Relaxed surfaces of CaTa2Al4 (I4/mmm)

Miller indices refer to the conventional cell with roughly a = 6.9 Å, c = 5.5 Å. A slab's termination, or an adsorbate's site, needn't be the most stable one. Unless it was free, the lattice is the bulk crystal's, which may come from another functional.

A (110) slab (12 Al, 3 Ca and 6 Ta atoms), relaxed in r2SCAN with the first 7 atoms held:
21
Lattice="5.4399 0 0 2.72 4.9044 0 0 0 27.781" pbc="T T F"
Al 2.72 0 12.414
Ta 1.36 2.452 12.914
Ta 4.08 2.452 12.914
Al 0 0 13.415
Ca 2.72 0 15.367
Al 5.44 1.952 15.367
Al 2.72 2.952 15.367
Al 0 0 7.378
Al 2.72 0 8.111
Ta 1.36 2.452 8.092
Ta 4.08 2.452 8.092
Ca 0 0 10.417
Al 2.72 1.93 10.455
Al 5.44 2.974 10.455
Al 0 0 17.36
Ta 1.36 2.452 17.798
Ta 4.08 2.452 17.798
Al 2.72 0 18.305
Al 2.72 1.861 20.221
Al 5.44 3.044 20.221
Ca 0 0 20.478

A (101) slab (32 Al, 8 Ca and 16 Ta atoms), relaxed in r2SCAN:
56
Lattice="6.9358 0 0 0 8.8147 0 0 0 32.1416" pbc="T T F"
Ca 0 0.385 7.524
Ta 3.468 0.969 8.689
Ta 0 5.435 8.75
Al 1.465 2.994 8.811
Al 5.47 2.994 8.811
Al 2.09 7.358 8.833
Al 4.845 7.358 8.833
Al 1.377 0.689 10.474
Al 5.559 0.689 10.474
Al 2.108 5.101 10.487
Al 4.828 5.101 10.487
Ta 3.468 2.548 10.758
Ta 0 6.972 10.76
Ca 0 3.403 11.759
Ca 3.468 7.827 11.786
Ta 3.468 4.238 12.844
Ta 0 8.621 12.851
Al 2.086 1.734 13.101
Al 4.85 1.734 13.101
Al 1.387 6.142 13.103
Al 5.549 6.142 13.103
Al 1.377 3.957 14.772
Al 5.558 3.957 14.772
Al 2.093 8.368 14.78
Al 4.842 8.368 14.78
Ta 0 1.473 14.996
Ta 3.468 5.886 15
Ca 3.468 2.314 16.08
Ca 0 6.707 16.061
Ta 0 3.136 17.141
Ta 3.468 7.548 17.146
Al 1.375 0.654 17.362
Al 5.561 0.654 17.362
Al 2.091 5.064 17.37
Al 4.845 5.064 17.37
Al 2.081 2.88 19.039
Al 4.855 2.88 19.039
Al 1.382 7.287 19.041
Al 5.554 7.287 19.041
Ta 3.468 0.4 19.291
Ta 0 4.784 19.298
Ca 0 1.195 20.355
Ca 3.468 5.618 20.382
Ta 3.468 2.049 21.381
Ta 0 6.473 21.384
Al 1.36 3.92 21.655
Al 5.576 3.92 21.655
Al 2.091 8.332 21.667
Al 4.845 8.332 21.667
Al 1.378 1.663 23.308
Al 5.558 1.663 23.308
Al 2.002 6.028 23.331
Al 4.933 6.028 23.331
Ta 3.468 3.586 23.392
Ta 0 8.052 23.452
Ca 3.468 8.637 24.618

A (112) slab (20 Al, 5 Ca and 10 Ta atoms), relaxed in r2SCAN:
35
Lattice="5.6081 0 0 0 9.8087 0 0 0 26.4281" pbc="T T F"
Al 5.029 0 7.825
Ca 1.151 4.904 8.284
Al 1.165 1.928 8.571
Ta 4.048 2.412 8.604
Ta 4.048 7.397 8.604
Al 1.165 7.88 8.571
Al 2.927 0 9.461
Al 3.838 4.904 9.842
Ta 2.784 2.446 10.849
Al 5.571 2.987 10.83
Al 5.571 6.822 10.83
Ta 2.784 7.363 10.849
Ca 5.561 0 10.909
Al 1.679 4.904 11.769
Al 2.59 0 12.309
Al 4.289 1.933 13.214
Ta 1.485 2.466 13.214
Ca 4.289 4.904 13.214
Ta 1.485 7.343 13.214
Al 4.289 7.876 13.214
Al 0.38 0 14.119
Al 1.291 4.904 14.659
Ca 3.017 0 15.519
Ta 0.186 2.446 15.579
Al 3.007 2.987 15.598
Al 3.007 6.822 15.598
Ta 0.186 7.363 15.579
Al 4.74 4.904 16.586
Al 0.043 0 16.967
Ta 4.53 2.412 17.824
Ta 4.53 7.397 17.824
Al 1.804 1.928 17.857
Al 1.804 7.88 17.857
Ca 1.819 4.904 18.145
Al 3.548 0 18.603

A (100) slab (16 Al, 4 Ca and 8 Ta atoms), relaxed in r2SCAN:
28
Lattice="5.4399 0 0 0 6.9358 0 0 0 28.1844" pbc="T T F"
Al 0 2.105 7.579
Al 0 4.831 7.579
Ca 2.72 3.468 8.584
Ta 1.312 0 8.897
Ta 4.128 0 8.897
Al 0 2.108 10.286
Al 0 4.827 10.286
Al 2.72 1.409 10.933
Al 2.72 5.527 10.933
Ca 0 0 12.354
Ta 1.355 3.468 12.36
Ta 4.085 3.468 12.36
Al 2.72 1.382 13.729
Al 2.72 5.553 13.729
Al 0 2.085 14.456
Al 0 4.85 14.456
Ta 1.365 0 15.824
Ta 4.075 0 15.824
Ca 2.72 3.468 15.83
Al 0 2.059 17.252
Al 0 4.877 17.252
Al 2.72 1.359 17.899
Al 2.72 5.576 17.899
Ta 1.408 3.468 19.287
Ta 4.032 3.468 19.287
Ca 0 0 19.6
Al 2.72 1.363 20.606
Al 2.72 5.573 20.606
